Relaxed crystal structures

TmP (Fm-3m), relaxed in r2SCAN:
{"group": "Fm-3m", "cell": {"a": 5.576}, "sites": [["Tm", "4a", 0, 0, 0], ["P", "4b", 0.5, 0.5, 0.5]]}

YSe (Fm-3m), relaxed in r2SCAN:
{"group": "Fm-3m", "cell": {"a": 5.76}, "sites": [["Y", "4a", 0, 0, 0], ["Se", "4b", 0.5, 0.5, 0.5]]}
